Relaxed structures from a DFT study of randomly placed Al vacancies in RuAl (Pm-3m); 6.1 per 100 lattice sites, or 12% of the Al sites

They can include metastable forms, forms that only their symmetry keeps from distorting, and reference structures, such as a clean host or a free molecule. Many lattices were held, and may come from another functional. Learned potentials proposed many of the starting structures, and made any amorphous part.

A periodic cell (93 Al and 106 Ru atoms), relaxed in PBEsol with the lattice free:
199
Lattice="-0.0306 -11.7503 5.9356 2.9328 -5.844 -11.8238 14.7645 2.9704 2.9567" pbc="T T T"
Ru 2.891 -5.805 -11.576
Ru 5.92 -8.847 -9.063
Ru 3.001 -5.863 -9.095
Ru 2.986 -8.729 -8.879
Ru 5.793 -5.899 -8.917
Ru 8.861 -5.809 -8.879
Ru 11.764 -5.796 -8.853
Al 4.503 -10.295 -7.462
Al 7.334 -4.422 -7.469
Al 7.336 -10.308 -7.365
Al 4.452 -7.327 -7.395
Al 7.35 -7.313 -7.419
Al 10.248 -7.302 -7.383
Al 13.263 -7.288 -7.389
Al 4.451 -4.355 -7.369
Al 16.125 -4.411 -7.352
Al 10.222 -4.294 -7.36
Al 13.268 -4.334 -7.377
Ru 8.852 -11.913 -5.961
Ru 3.033 -11.811 -5.997
Ru 2.883 -14.666 -5.909
Ru 5.909 -14.495 -5.892
Ru 5.809 -11.888 -5.902
Ru 11.737 -11.752 -5.94
Ru 2.96 -8.811 -5.934
Ru 5.889 -8.812 -5.931
Ru 8.82 -8.804 -5.934
Ru 11.769 -8.794 -5.928
Ru 14.733 -8.773 -5.898
Ru 2.952 -5.88 -5.931
Ru 5.935 -5.809 -5.872
Ru 8.773 -5.767 -5.852
Ru 11.758 -5.818 -5.921
Ru 14.71 -5.829 -5.866
Ru 2.957 -2.91 -5.908
Ru 11.765 -2.874 -5.893
Ru 14.75 -2.803 -5.925
Ru 6.086 -2.928 -5.699
Ru 8.551 -2.911 -5.627
Al 7.38 -10.355 -4.512
Al 10.298 -10.257 -4.499
Al 16.253 -7.283 -4.45
Al 16.223 -4.334 -4.454
Al 10.39 -1.377 -4.458
Al 7.283 -16.116 -4.409
Al 4.481 -16.013 -4.444
Al 4.318 -13.252 -4.354
Al 10.349 -13.166 -4.39
Al 13.199 -13.151 -4.387
Al 4.409 -10.28 -4.428
Al 13.247 -10.285 -4.4
Al 16.209 -10.261 -4.442
Al 7.377 -7.38 -4.435
Al 4.422 -7.325 -4.428
Al 10.296 -7.322 -4.423
Al 13.21 -7.335 -4.416
Al 1.467 -4.404 -4.429
Al 4.344 -4.42 -4.432
Al 10.346 -4.353 -4.391
Al 13.235 -4.307 -4.414
Al 16.266 -1.464 -4.42
Al 13.175 -1.338 -4.401
Ru 6.121 -2.936 -3.229
Ru 8.581 -2.727 -3.197
Ru 2.845 -14.751 -2.959
Ru 8.734 -14.576 -3.023
Ru 5.946 -11.817 -3.035
Ru 5.921 -8.807 -2.968
Ru 14.751 -8.769 -2.96
Ru 5.947 -5.794 -2.998
Ru 8.737 -5.789 -3.029
Ru 14.734 -5.838 -2.962
Ru 14.733 -2.881 -2.972
Ru 5.882 -14.619 -2.904
Ru 11.72 -14.623 -2.905
Ru 14.765 -14.557 -2.888
Ru 14.812 -11.791 -2.884
Ru 2.939 -11.737 -2.923
Ru 8.846 -8.884 -2.894
Ru 2.961 -8.799 -2.944
Ru 11.74 -8.837 -2.897
Ru 2.941 -5.859 -2.904
Ru 11.782 -5.821 -2.948
Ru 2.939 -2.891 -2.94
Ru 11.722 -2.799 -2.866
Ru 8.92 -11.598 -2.844
Ru 11.68 -11.633 -2.833
Al 10.229 -4.352 -1.55
Al 4.455 -4.313 -1.552
Al 7.356 -13.146 -1.476
Al 4.479 -10.31 -1.481
Al 1.514 -10.206 -1.468
Al 13.345 -10.235 -1.464
Al 16.218 -10.206 -1.454
Al 4.446 -7.338 -1.515
Al 10.279 -7.259 -1.528
Al 13.26 -7.308 -1.462
Al 16.257 -7.324 -1.503
Al 13.274 -4.352 -1.467
Al 16.225 -4.369 -1.481
Al 4.434 -1.453 -1.522
Al 4.384 -13.19 -1.405
Al 10.185 -13.236 -1.38
Al 13.194 -13.152 -1.442
Al 7.26 -10.284 -1.415
Al 1.521 -7.351 -1.408
Al 7.329 -7.316 -1.443
Al 1.505 -4.375 -1.424
Al 7.352 -4.388 -1.404
Al 7.254 -1.493 -1.378
Al 1.465 -1.448 -1.388
Al 13.332 -1.441 -1.437
Ru 9.079 0.064 -0.27
Ru 11.586 0.097 -0.21
Ru 11.668 -11.592 -0.074
Ru 8.923 -8.915 -0.111
Ru 11.715 -2.868 -0.05
Ru 8.899 -2.836 -0.061
Ru 14.769 -11.767 0.011
Ru 11.723 -8.85 -0.043
Ru 14.752 -8.756 0.041
Ru 8.829 -5.861 -0.007
Ru 11.757 -5.821 -0.014
Ru 14.752 -5.842 0.021
Ru 14.773 -2.902 0.048
Ru 2.956 -0.047 0.041
Ru 5.882 0.041 -0.003
Ru 14.774 0.068 0.02
Ru 5.911 -11.766 0.11
Ru 8.724 -11.779 0.131
Ru 2.901 -11.602 0.075
Ru 5.838 -8.757 0.077
Ru 5.84 -2.977 0.058
Ru 3.042 -8.788 0.168
Ru 5.715 -5.867 0.24
Ru 3.182 -5.778 0.184
Ru 2.974 -2.944 0.195
Al 1.387 -7.283 1.348
Al 7.53 -7.45 1.436
Al 13.229 -1.38 1.424
Al 1.447 -13.189 1.48
Al 4.322 -13.148 1.514
Al 13.266 -10.255 1.51
Al 16.223 -10.222 1.519
Al 13.185 -7.35 1.461
Al 10.315 -7.345 1.493
Al 1.337 -4.422 1.468
Al 10.281 -4.403 1.521
Al 13.247 -4.387 1.458
Al 7.468 -4.344 1.463
Al 10.307 -1.45 1.526
Al 4.491 -1.397 1.506
Al 7.408 -1.428 1.455
Al 13.301 1.536 1.464
Al 10.312 1.576 1.535
Al 10.238 -10.259 1.552
Al 4.455 -10.214 1.639
Al 7.405 -10.239 1.594
Ru 3.19 -5.876 2.597
Ru 5.654 -5.932 2.596
Ru 5.951 -11.787 2.943
Ru 2.719 -8.685 2.888
Ru 5.838 -3.011 2.908
Ru 14.707 -2.88 2.911
Ru 11.792 0.044 2.926
Ru 2.858 -11.674 2.98
Ru 14.709 -11.703 2.975
Ru 11.756 -8.858 3.011
Ru 14.784 -8.679 2.981
Ru 5.958 -8.612 2.97
Ru 8.772 -5.965 3.019
Ru 0.057 -5.946 3.02
Ru 11.807 -5.859 2.962
Ru 14.752 -5.918 2.985
Ru 8.815 -2.925 2.992
Ru 11.818 -2.912 2.961
Ru 14.751 0.087 2.984
Ru 8.883 -8.835 3.202
Ru 9.013 -11.861 3.293
Ru 11.552 -11.654 3.292
Al 4.345 -7.347 4.343
Al 4.389 -10.229 4.411
Al 7.284 -4.48 4.391
Al 10.322 -4.405 4.429
Al 7.181 -10.19 4.476
Al 13.36 -10.171 4.476
Al 10.395 -7.283 4.464
Al 13.27 -7.304 4.496
Al 13.3 -4.409 4.465
Al 13.289 -1.442 4.48
Al 1.512 -10.279 4.588
Ru 8.837 -8.796 5.786
Ru 11.753 -8.839 5.921
Ru 14.833 -8.701 5.931
Ru 5.764 -8.66 6.025
Ru 11.799 -5.865 5.964
Ru 14.968 -5.851 5.966
Al 7.384 -10.25 7.352
Al 13.299 -7.36 7.378

A periodic cell (93 Al and 106 Ru atoms), relaxed in PBEsol with the lattice free:
199
Lattice="-2.9386 5.9117 -11.8024 2.9526 -11.8101 -5.8982 -14.7099 -2.9441 0.01" pbc="T T T"
Al -7.348 -7.236 -16.459
Al -13.155 -7.368 -16.336
Al -10.219 -7.373 -16.292
Al -4.447 -7.342 -16.254
Al -1.554 -4.364 -16.226
Al -4.436 -4.479 -16.127
Al -7.276 -4.288 -16.114
Ru -8.56 -8.877 -14.886
Ru -8.715 -5.915 -14.802
Ru -2.942 -5.901 -14.756
Ru -11.782 -8.792 -14.735
Ru -14.632 -5.99 -14.711
Ru -11.8 -5.983 -14.701
Ru -5.945 -5.955 -14.736
Ru 0.064 -5.754 -14.7
Ru -14.678 -2.951 -14.749
Ru -11.685 -2.907 -14.656
Ru -8.852 -2.906 -14.71
Ru -5.685 -2.697 -14.663
Ru -3.153 -2.745 -14.692
Al -10.136 -7.42 -13.467
Al -13.185 -10.295 -13.254
Al -10.259 -10.272 -13.277
Al -4.43 -7.397 -13.299
Al -1.449 -7.36 -13.29
Al -10.238 -4.548 -13.269
Al -7.367 -4.416 -13.259
Al -1.555 -4.393 -13.27
Al -16.209 -1.511 -13.285
Al -1.388 -1.476 -13.271
Al -4.406 1.539 -13.277
Al -4.44 -4.52 -13.23
Al -13.193 -4.448 -13.242
Al -13.23 -1.456 -13.227
Al -7.482 -1.458 -13.167
Ru -5.964 0.097 -11.977
Ru -11.539 0.264 -11.973
Ru 0.041 -5.851 -11.853
Ru -11.661 -2.918 -11.883
Ru -5.867 -2.903 -11.885
Ru -3.007 -2.885 -11.88
Ru -2.996 -0.062 -11.884
Ru -14.681 0.079 -11.856
Ru -5.897 -8.806 -11.817
Ru -2.948 -8.842 -11.794
Ru 0.03 -8.827 -11.806
Ru -11.718 -8.618 -11.829
Ru -11.718 -6.173 -11.841
Ru -8.75 -6.12 -11.754
Ru -14.647 -5.956 -11.842
Ru -5.982 -5.988 -11.819
Ru -2.946 -5.943 -11.772
Ru -14.676 -2.933 -11.784
Ru -8.912 -2.945 -11.81
Ru -9.051 0.162 -11.826
Ru -11.692 2.686 -11.815
Ru -14.646 2.894 -11.83
Ru -5.918 2.926 -11.784
Ru -2.951 2.965 -11.795
Ru -8.854 -8.66 -11.722
Ru -8.866 2.81 -11.732
Al -7.361 -10.305 -10.381
Al -4.394 -10.328 -10.399
Al -10.322 -4.49 -10.383
Al -13.171 -4.448 -10.374
Al -7.355 -4.395 -10.37
Al -4.444 -4.439 -10.374
Al -1.494 -4.404 -10.356
Al -1.451 -1.494 -10.366
Al -13.16 -1.394 -10.387
Al -7.392 -1.425 -10.365
Al -4.484 -1.422 -10.366
Al -1.474 1.479 -10.383
Al -13.227 -10.306 -10.298
Al -10.292 -10.303 -10.343
Al -13.284 -7.367 -10.253
Al -1.452 -7.391 -10.306
Al -10.315 -1.452 -10.305
Al -16.201 1.513 -10.312
Al -7.377 1.46 -10.281
Al -4.414 1.458 -10.34
Al -4.43 4.485 -10.342
Al -7.25 -7.482 -10.164
Al -4.405 -7.462 -10.232
Al -13.268 1.481 -10.25
Ru -11.656 -8.76 -8.904
Ru -8.9 -5.967 -8.943
Ru -11.71 -5.948 -8.857
Ru -11.768 -2.953 -8.873
Ru -8.828 -2.961 -8.879
Ru -5.898 -2.956 -8.88
Ru -2.955 -2.951 -8.884
Ru -14.68 -2.933 -8.882
Ru -5.915 0.017 -8.861
Ru -2.936 0.003 -8.886
Ru -11.714 0.08 -8.864
Ru -8.896 0.066 -8.864
Ru -9.072 3.024 -8.891
Ru -5.899 2.974 -8.872
Ru -2.939 2.969 -8.858
Ru -11.766 -11.798 -8.833
Ru -8.711 -11.717 -8.759
Ru -8.78 -8.936 -8.778
Ru -0.078 -8.903 -8.774
Ru -14.704 -5.879 -8.839
Ru -5.873 -5.89 -8.842
Ru -2.95 -5.908 -8.849
Ru 0.014 -5.894 -8.847
Ru -14.713 0.001 -8.847
Ru -5.887 -11.567 -8.595
Ru -5.859 -9.1 -8.592
Ru -2.942 -9.111 -8.579
Al -10.274 -13.279 -7.371
Al -13.217 -10.295 -7.374
Al 1.402 -10.328 -7.377
Al -7.375 -7.305 -7.388
Al -1.435 -7.283 -7.423
Al -13.215 -4.424 -7.369
Al -10.277 -4.408 -7.351
Al -7.362 -4.416 -7.371
Al -13.215 -1.462 -7.391
Al -10.292 -1.489 -7.365
Al -7.371 -1.464 -7.4
Al -4.429 -1.48 -7.441
Al -1.471 -1.469 -7.388
Al -1.49 1.449 -7.366
Al -7.362 1.483 -7.372
Al -4.416 1.475 -7.382
Al -10.325 -10.324 -7.333
Al -13.25 -7.395 -7.326
Al -10.25 -7.395 -7.308
Al -4.395 -7.323 -7.342
Al -4.387 -4.433 -7.333
Al -1.497 -4.398 -7.342
Al -10.333 1.497 -7.264
Ru -5.845 -11.518 -6.103
Ru -2.98 -11.539 -6.13
Ru -5.942 -9.078 -6.09
Ru -2.791 -9.046 -6.127
Ru -0.098 -11.737 -5.95
Ru -11.773 -11.812 -5.886
Ru -8.718 -11.754 -5.938
Ru 2.908 -11.785 -5.894
Ru -8.675 -8.91 -5.919
Ru -11.744 -8.849 -5.859
Ru -0.21 -8.808 -5.865
Ru -11.761 -5.906 -5.878
Ru -8.8 -5.898 -5.875
Ru -5.869 -5.91 -5.887
Ru -14.716 -2.938 -5.864
Ru -11.758 -2.939 -5.863
Ru -0.011 -2.942 -5.884
Ru -2.985 -0.073 -5.877
Ru -14.696 0.006 -5.887
Ru -11.79 0.008 -5.884
Ru -8.815 0.008 -5.889
Ru -2.85 -5.997 -5.821
Ru -0.014 -5.938 -5.801
Ru -8.783 -2.927 -5.85
Ru -5.837 -2.882 -5.768
Ru -3.032 -2.887 -5.845
Ru -5.824 -0.082 -5.841
Al -4.433 -7.496 -4.54
Al -4.397 1.535 -4.51
Al -10.239 -10.322 -4.4
Al -13.236 -7.375 -4.366
Al -10.227 -7.385 -4.396
Al 1.519 -7.448 -4.424
Al -7.33 -7.324 -4.366
Al -4.309 -4.591 -4.388
Al -10.261 -4.463 -4.396
Al -7.334 -4.463 -4.398
Al -13.237 -4.416 -4.394
Al -1.515 -4.362 -4.425
Al -10.29 -1.424 -4.385
Al -1.524 1.467 -4.402
Al -7.372 -10.392 -4.293
Al -13.187 -1.467 -4.335
Al -1.538 -1.491 -4.35
Al -7.405 -1.329 -4.293
Ru -5.674 -2.792 -3.177
Ru -0.255 -6.151 -2.987
Ru -3.222 -0.062 -2.969
Ru -2.664 -6.24 -2.886
Ru -11.732 -5.876 -2.881
Ru -5.772 -5.916 -2.879
Ru -11.686 -3.004 -2.867
Ru -3.089 -3 -2.861
Ru -0.02 -2.967 -2.942
Ru -14.75 -2.935 -2.931
Ru -8.852 -2.935 -2.928
Ru -8.79 -5.89 -2.754
Ru -5.773 0.249 -2.706
Al -7.139 -4.251 -1.747
Al -13.293 -4.409 -1.467
Al -7.305 -1.547 -1.516
Al -1.529 -1.458 -1.47
Al -10.251 -1.531 -1.408
Al -4.471 -1.558 -1.334

A periodic cell (93 Al and 106 Ru atoms), relaxed in PBEsol with the lattice free:
199
Lattice="-0.0457 -5.8756 11.8179 -8.8276 8.8356 5.9546 -11.765 -8.8604 -2.9322" pbc="T T T"
Al -13.261 -7.476 -1.545
Al -10.498 -7.42 -1.303
Ru -5.713 -2.765 -0.268
Ru -8.821 -5.953 -0.022
Ru -12.025 -5.848 -0.039
Ru -8.75 -2.884 -0.001
Ru -12.078 -8.903 0.263
Ru -14.653 -6.248 0.334
Al -10.279 -4.446 1.444
Al -7.267 -4.379 1.443
Al -1.522 -1.479 1.368
Al -10.359 -7.313 1.459
Al -16.199 -4.387 1.51
Al -4.432 -4.361 1.519
Al -13.248 -1.469 1.539
Al -10.274 -1.499 1.502
Al -4.393 1.425 1.478
Al -13.253 -4.374 1.56
Al -7.262 -1.475 1.595
Al -4.367 -1.412 1.616
Ru -12.076 -8.877 2.731
Ru -14.752 -6.167 2.73
Ru -8.872 -8.818 2.935
Ru -11.863 -5.959 2.92
Ru -8.837 -5.886 2.954
Ru -5.88 -5.868 2.974
Ru -14.737 -2.951 2.999
Ru -11.75 -2.966 2.987
Ru -8.79 -2.982 2.964
Ru -17.703 -2.94 2.986
Ru -14.755 0.037 3.044
Ru -11.733 -0.014 2.986
Ru -8.779 0.001 2.992
Ru -17.774 0.206 2.956
Ru -5.811 2.841 3.044
Ru -5.78 -2.911 3.064
Ru -2.929 -2.716 3.24
Ru -5.699 0.028 3.28
Ru -2.836 0.061 3.314
Al -10.368 -10.284 4.402
Al -10.355 -7.395 4.412
Al -16.2 -4.463 4.432
Al -13.277 -4.469 4.438
Al -10.323 -4.462 4.438
Al -16.264 -1.449 4.428
Al -13.136 1.432 4.443
Al -7.468 1.57 4.447
Al -7.404 4.437 4.412
Al -13.23 -10.382 4.544
Al -13.255 -7.374 4.495
Al -7.358 -7.341 4.464
Al -4.364 -4.522 4.492
Al -7.331 -4.429 4.482
Al -7.352 -1.57 4.522
Al -13.24 -1.474 4.477
Al -10.26 -1.496 4.476
Al -19.193 -1.441 4.508
Al -10.301 1.504 4.468
Al -10.315 4.421 4.545
Ru -3.044 -2.6 5.638
Ru -2.797 -0.027 5.577
Ru -5.747 0.048 5.684
Ru -0.095 -2.859 5.848
Ru -14.627 2.953 5.815
Ru -12.029 5.927 5.792
Ru -14.711 -8.852 5.939
Ru -8.857 -8.852 5.928
Ru -14.748 -5.913 5.933
Ru -11.776 -5.914 5.938
Ru -8.838 -5.913 5.944
Ru -11.772 -2.966 5.942
Ru -17.687 -2.949 5.938
Ru -14.745 -2.942 5.917
Ru -8.801 0 5.937
Ru -17.648 0.054 5.933
Ru -14.805 0.097 5.867
Ru -5.867 2.926 5.888
Ru -11.856 3.006 5.949
Ru -8.878 5.937 5.896
Ru -11.784 -8.879 5.95
Ru -5.826 -5.866 6.003
Ru -8.807 -3.001 5.976
Ru -5.679 -3.023 6.01
Ru -11.759 -0.003 5.959
Ru -8.858 2.988 5.972
Ru -11.68 -11.929 6.06
Al -1.567 -4.289 7.333
Al -13.289 -10.364 7.367
Al -4.504 -7.496 7.361
Al -13.262 -7.373 7.438
Al -7.371 -7.373 7.381
Al -16.208 -4.41 7.426
Al -13.267 -4.427 7.409
Al -19.096 -1.488 7.407
Al -16.196 -1.47 7.427
Al -10.296 -1.481 7.418
Al -7.29 -1.459 7.353
Al -13.296 -1.445 7.394
Al -4.424 -1.35 7.394
Al -16.162 1.519 7.444
Al -13.266 1.455 7.447
Al -10.323 1.493 7.409
Al -7.329 1.467 7.375
Al -4.43 1.459 7.396
Al -10.399 4.524 7.418
Al -7.388 4.458 7.41
Al -10.26 -10.277 7.496
Al -16.175 -7.404 7.461
Al -10.342 -7.403 7.454
Al -10.281 -4.472 7.459
Al -7.301 -4.504 7.48
Ru -3.196 -5.9 8.693
Ru -11.764 -11.876 8.776
Ru -5.829 -2.968 8.834
Ru -3.055 -2.958 8.803
Ru -8.92 -12.06 8.927
Ru -8.793 -8.79 8.948
Ru -17.689 -5.897 8.896
Ru -14.736 -5.885 8.925
Ru -11.776 -5.89 8.91
Ru -14.73 -2.951 8.92
Ru -11.793 -2.953 8.892
Ru -8.794 -2.963 8.868
Ru -17.699 -2.946 8.917
Ru -14.739 0 8.936
Ru -11.783 0.003 8.922
Ru -8.82 0.001 8.889
Ru -5.908 0.012 8.899
Ru -5.917 2.946 8.901
Ru -11.776 2.973 8.907
Ru -8.847 2.971 8.879
Ru -8.935 5.972 8.912
Ru -14.686 -8.897 9.008
Ru -11.888 -8.944 8.964
Ru -8.772 -5.973 8.985
Ru -5.958 -8.661 9.19
Ru -5.802 -6.2 9.172
Al -1.619 -4.472 10.265
Al -19.186 -4.417 10.323
Al -10.276 -1.518 10.302
Al -10.357 -10.356 10.374
Al -7.498 -10.357 10.374
Al -10.369 -7.382 10.382
Al -16.243 -7.328 10.424
Al -13.249 -7.322 10.397
Al -16.238 -4.424 10.404
Al -13.227 -4.384 10.43
Al -10.303 -4.396 10.402
Al -7.377 -4.355 10.374
Al -4.384 -4.334 10.392
Al -16.255 -1.498 10.399
Al -13.231 -1.462 10.4
Al -7.365 -1.475 10.378
Al -4.419 -1.454 10.384
Al -13.222 1.443 10.436
Al -10.314 1.483 10.351
Al -7.422 1.452 10.419
Al -10.309 4.375 10.419
Al -7.427 4.432 10.378
Ru -5.894 -6.143 11.577
Ru -14.681 -8.889 11.787
Ru -11.834 -8.882 11.827
Ru -8.758 -5.939 11.818
Ru -3.075 -5.932 11.789
Ru -14.746 -5.893 11.873
Ru -11.777 -5.87 11.883
Ru -17.773 -2.981 11.917
Ru -5.886 -2.975 11.852
Ru -14.739 -2.927 11.877
Ru -8.856 -2.889 11.913
Ru -2.874 -2.875 11.914
Ru -14.753 -0.044 11.877
Ru -5.897 -0.01 11.867
Ru -8.932 2.903 11.93
Ru -17.792 -5.815 11.973
Ru -11.745 -2.803 11.97
Ru -11.752 2.85 12.038
Ru -11.531 -0.091 12.108
Ru -9.035 -0.035 12.068
Al -16.231 -7.356 13.329
Al -7.318 -4.477 13.333
Al -16.15 -4.388 13.305
Al -10.318 -4.429 13.335
Al -7.324 1.511 13.318
Al -13.263 -4.39 13.367
Al -4.416 -1.552 13.402
Al -16.242 -1.515 13.425
Al -7.284 -1.523 13.356
Al -13.463 -1.48 13.483
Ru -11.507 -0.083 14.483
Ru -9.121 0.029 14.527
Ru -20.613 -5.856 14.707
Ru -8.944 -2.844 14.712
Ru -8.97 2.914 14.677
Ru -11.827 -2.758 14.824
Ru -5.936 0.017 14.798
Ru -14.807 -3.003 15.022
Al -10.457 1.538 16.231
Al -7.474 1.462 16.201
